Relaxed structures from a DFT study of interstitial O in amorphous In-Ga-Zn oxide (In:Ga:Zn = 2:3:1)

They can include metastable forms and reference structures, such as a clean host or a free molecule. Learned potentials proposed many of the starting structures, and made any amorphous part.

A periodic cell (Ga36In24O103Zn12, charge -2), relaxed in r2SCAN:
175
Lattice="12.9229 0 0 0 12.9229 0 0 0 12.9229" pbc="T T T"
Zn 12.472 3.481 0.063
O 7.43 8.518 0.077
O 3.566 2.396 0.246
Ga 2.806 4.108 0.273
Zn 6.25 4.494 0.395
O 8.546 2.714 0.627
O 1.081 4.567 0.555
O 1.787 7.761 0.614
Ga 9.491 4.291 0.673
O 7.993 5.519 0.745
Zn 1.216 11.397 0.65
Zn 10.431 11.528 0.906
Ga 12.195 8.793 1.001
O 6.274 1.166 1.078
O 5.675 10.982 1.112
O 1.026 0.354 1.191
Ga 2.914 9.094 1.23
O 10.494 9.572 1.217
O 3.69 12.651 1.197
O 11.44 2.336 1.333
Ga 7.034 12.318 1.269
Ga 2.648 1.191 1.442
O 4.527 8.362 1.501
Zn 4.846 6.533 1.629
O 8.84 12.777 1.569
O 3.557 5.128 1.658
In 6.453 9.148 1.849
Ga 12.37 0.869 1.932
Ga 7.311 2.428 1.939
In 1.147 6.177 1.923
O 12.175 7.196 1.884
O 0.187 10.182 1.856
O 6.097 3.807 2.154
O 9.777 4.604 2.45
O 2.871 10.305 2.634
O 11.366 12.311 2.553
Zn 8.001 5.854 2.727
O 6.504 7.149 2.726
O 8.184 10.042 2.657
O 2.586 2.476 2.758
Ga 9.705 9.097 2.875
In 4.496 11.586 2.945
O 12.897 4.678 3.027
Zn 11.353 3.192 3.124
In 4.192 3.762 3.221
O 6.545 12.356 3.178
In 11.176 6.032 3.288
O 0.073 1.822 3.42
O 9.377 7.297 3.41
In 9.561 0.202 3.488
Ga 12.413 10.724 3.546
O 7.957 1.945 3.605
O 1.877 7.192 3.681
Ga 1.134 3.383 3.791
O 5.735 9.854 3.924
Zn 2.415 9.262 4.131
O 10.854 9.853 4.136
O 4.244 0.323 4.285
Zn 7.437 10.778 4.323
O 2.562 4.441 4.427
O 4.811 5.817 4.391
In 6.236 1.008 4.513
O 10.512 1.732 4.499
In 5.579 7.866 4.543
O 7.677 5.125 4.682
O 12.826 12.087 4.74
O 5.444 2.993 4.761
O 10.697 4.433 4.764
Ga 3.01 6.231 4.817
O 0.613 9.631 4.794
In 9.036 3.259 4.923
O 11.729 6.769 5.14
O 8.574 12.215 5.07
O 3.687 8.218 5.323
In 12.534 1.184 5.379
Ga 5.991 4.633 5.416
O 0.371 3.18 5.538
In 8.606 6.942 5.452
O 8.594 9.064 5.606
O 2.875 10.851 5.719
In 0.513 7.717 5.758
Ga 1.141 11.407 5.946
In 3.438 0.92 6.039
Ga 11.333 5.256 6.314
In 10.583 9.45 6.27
O 1.457 0.4 6.436
O 2.051 6.226 6.41
O 6.652 7.547 6.361
O 6.257 0.595 6.558
O 7.945 3.203 6.711
Ga 3.416 9.415 6.777
O 3.208 2.791 6.887
In 1.539 4.15 6.906
O 9.684 5.982 6.926
Ga 8.628 12.115 6.9
O 5.286 5.034 7.032
O 7.115 10.957 7.079
O 12.095 8.451 7.221
O 11.671 0.904 7.298
Ga 7.476 9.114 7.316
O 10.714 3.683 7.401
O 1.834 8.633 7.404
O 10.19 11.224 7.382
O 12.736 5.543 7.465
O 0.163 10.997 7.492
Ga 7.119 1.787 7.706
Ga 5.524 11.895 7.683
Ga 8.966 4.414 7.828
O 4.672 10.192 7.888
O 3.898 12.919 7.882
O 8.642 0.713 8.011
Ga 5.882 6.519 8.045
O 9.176 8.918 8.147
Ga 2.413 6.849 8.237
O 4.17 7.498 8.161
Zn 1.832 1.141 8.327
Ga 11.816 2.514 8.254
Ga 12.051 12.299 8.27
O 0.701 2.763 8.426
O 7.615 5.691 8.389
In 4.312 3.692 8.453
Ga 0.304 9.339 8.465
O 2.515 4.939 8.725
O 6.171 2.756 8.909
O 6.69 8.203 8.906
Ga 12.455 6.095 9.203
O 6.06 12.81 9.215
Ga 9.865 10.468 9.254
In 8.793 7.23 9.397
O 0.613 12.897 9.412
O 0.962 7.269 9.504
Ga 9.656 0.827 9.607
O 3.244 2.102 9.643
O 9.036 3.779 9.588
In 4.789 8.977 9.633
O 11.634 9.748 9.564
O 5.267 5.395 9.702
O 10.792 12.268 9.663
Ga 4.294 0.525 9.764
O 10.9 6.88 9.848
O 11.103 1.983 9.922
O 1.546 9.824 9.854
O 8.234 11.186 9.871
In 7.082 4.278 10.176
O 12.539 4.59 10.206
In 1.504 3.597 10.294
Ga 1.543 11.563 10.407
Zn 10.697 3.968 10.575
O 3.266 12.122 10.606
Ga 7.164 12.66 10.721
Ga 11.192 8.461 10.81
O 8.429 1.089 10.92
O 3.582 7.699 10.89
O 9.395 8.91 10.857
O 7.976 6.115 10.979
Ga 4.28 6.015 11.134
O 5.567 10.188 11.095
In 12.39 0.601 11.293
In 1.642 8.391 11.438
O 5.335 0.432 11.492
O 3.033 4.709 11.479
In 7.652 9.943 11.506
O 0.563 2.336 11.714
O 6.069 3.359 11.835
O 0.449 11.759 11.838
O 12.477 8.502 12.101
O 10.807 4.411 12.416
In 4.364 11.475 12.352
O 7.564 11.85 12.392
Ga 7.343 6.812 12.487
O 10.887 0.054 12.625
Ga 5.273 1.879 12.578
O 5.513 6.191 12.591
O 2.64 10.182 12.667
Zn 9.284 1.071 12.792

A periodic cell (Ga36In24O103Zn12, charge -2), relaxed in HSE06:
175
Lattice="12.9229 0 0 0 12.9229 0 0 0 12.9229" pbc="T T T"
Zn 12.481 3.514 0.073
O 7.362 8.495 0.093
O 3.57 2.403 0.24
Ga 2.811 4.117 0.271
Zn 6.26 4.481 0.372
O 1.094 4.601 0.558
O 1.767 7.785 0.594
O 8.564 2.713 0.65
Ga 9.489 4.298 0.688
Zn 1.236 11.408 0.672
O 7.993 5.52 0.756
Zn 10.448 11.552 0.908
O 6.288 1.159 1.048
Ga 12.183 8.799 0.996
O 5.668 10.983 1.112
O 1.038 0.365 1.216
Ga 2.911 9.102 1.214
O 10.492 9.587 1.229
O 3.695 12.657 1.186
O 11.484 2.339 1.341
Ga 7.027 12.317 1.259
Ga 2.661 1.2 1.435
O 4.506 8.36 1.51
Zn 4.851 6.536 1.62
O 8.834 12.773 1.573
O 3.576 5.118 1.65
Ga 7.303 2.417 1.932
In 1.136 6.202 1.913
O 12.172 7.207 1.891
In 6.424 9.146 1.853
O 0.169 10.193 1.858
Ga 12.395 0.881 1.968
O 6.076 3.778 2.124
O 9.803 4.622 2.453
O 2.866 10.309 2.626
O 11.366 12.336 2.558
Zn 8.005 5.899 2.721
O 8.163 10.012 2.658
O 2.592 2.48 2.753
O 6.488 7.168 2.754
Ga 9.697 9.098 2.875
In 4.482 11.6 2.923
O 12.91 4.686 3.027
Zn 11.369 3.208 3.122
In 4.188 3.761 3.204
O 6.515 12.384 3.163
In 11.189 6.041 3.301
O 0.091 1.829 3.449
O 9.391 7.299 3.423
In 9.559 0.222 3.478
O 7.941 1.953 3.605
O 1.911 7.196 3.639
Ga 12.406 10.726 3.551
Ga 1.145 3.397 3.798
O 5.709 9.866 3.913
Zn 2.404 9.265 4.123
O 10.85 9.853 4.132
O 4.245 0.311 4.306
Zn 7.401 10.815 4.271
O 2.577 4.442 4.424
O 4.8 5.845 4.401
In 6.218 1.024 4.516
O 10.506 1.746 4.479
In 5.556 7.892 4.558
O 5.44 3.008 4.741
O 7.665 5.124 4.665
O 12.816 12.092 4.746
O 10.703 4.435 4.772
Ga 2.996 6.236 4.802
O 0.606 9.629 4.806
In 9.033 3.281 4.889
O 8.586 12.193 5.027
O 11.775 6.757 5.139
O 3.669 8.245 5.335
In 12.533 1.199 5.386
Ga 5.971 4.655 5.39
O 0.393 3.184 5.546
In 8.583 6.922 5.452
O 8.61 9.012 5.639
O 2.843 10.864 5.75
In 0.508 7.735 5.801
In 3.396 0.882 6.032
Ga 1.111 11.401 5.957
In 10.563 9.463 6.247
Ga 11.34 5.268 6.317
O 6.641 7.539 6.347
O 2.049 6.24 6.401
O 1.437 0.392 6.468
O 6.389 0.565 6.532
O 8.006 3.206 6.698
Ga 3.383 9.426 6.792
O 3.185 2.755 6.893
In 1.546 4.16 6.906
O 9.681 5.977 6.895
Ga 8.563 12.136 6.856
O 5.304 5.009 7.03
O 7.098 10.923 7.071
O 12.071 8.495 7.218
O 11.698 0.953 7.305
Ga 7.491 9.085 7.324
O 10.111 11.215 7.322
O 10.748 3.729 7.44
O 1.807 8.638 7.434
O 12.749 5.574 7.463
O 0.136 11.022 7.515
Ga 7.17 1.806 7.675
Ga 5.537 11.852 7.695
O 3.978 0.006 7.84
Ga 8.982 4.426 7.827
O 4.637 10.177 7.916
O 8.657 0.703 8.015
Ga 5.876 6.5 8.045
Ga 2.41 6.842 8.242
O 4.162 7.475 8.176
O 9.154 8.913 8.206
Zn 1.869 1.199 8.344
Ga 11.833 2.553 8.282
Ga 12.14 12.392 8.296
O 0.715 2.793 8.444
In 4.319 3.665 8.43
O 7.625 5.693 8.386
Ga 0.251 9.369 8.483
O 2.527 4.925 8.709
O 6.183 2.74 8.867
O 6.671 8.173 8.894
Ga 9.887 10.532 9.147
Ga 12.449 6.098 9.203
O 6.078 12.742 9.233
O 0.659 0.013 9.442
In 8.766 7.216 9.439
O 0.978 7.235 9.528
Ga 9.679 0.829 9.597
O 3.287 2.077 9.63
O 9.025 3.765 9.577
In 4.802 8.955 9.637
O 11.553 9.727 9.59
O 10.816 12.279 9.594
O 5.26 5.366 9.692
Ga 4.326 0.497 9.752
O 10.89 6.864 9.832
O 11.119 1.982 9.933
O 1.457 9.83 9.888
O 8.301 11.138 9.921
In 7.071 4.25 10.155
O 12.526 4.588 10.193
In 1.499 3.639 10.295
Ga 1.559 11.569 10.43
Zn 10.675 3.985 10.581
O 3.296 12.077 10.568
Ga 7.197 12.614 10.718
Ga 11.12 8.434 10.833
O 8.447 1.05 10.909
O 3.576 7.695 10.89
O 7.933 6.054 10.984
O 9.308 8.684 11.012
Ga 4.281 6.009 11.122
O 5.595 10.157 11.092
In 12.425 0.646 11.335
In 1.615 8.367 11.424
O 5.33 0.414 11.487
O 3.026 4.711 11.473
In 7.677 9.905 11.529
O 0.586 2.375 11.717
O 6.087 3.331 11.822
O 0.484 11.818 11.859
O 12.442 8.497 12.096
In 4.387 11.456 12.331
O 10.797 4.406 12.424
O 7.559 11.818 12.393
Ga 7.343 6.8 12.481
O 10.887 0.061 12.592
Ga 5.269 1.866 12.562
O 5.508 6.174 12.585
O 2.652 10.199 12.663
Zn 9.28 1.071 12.782
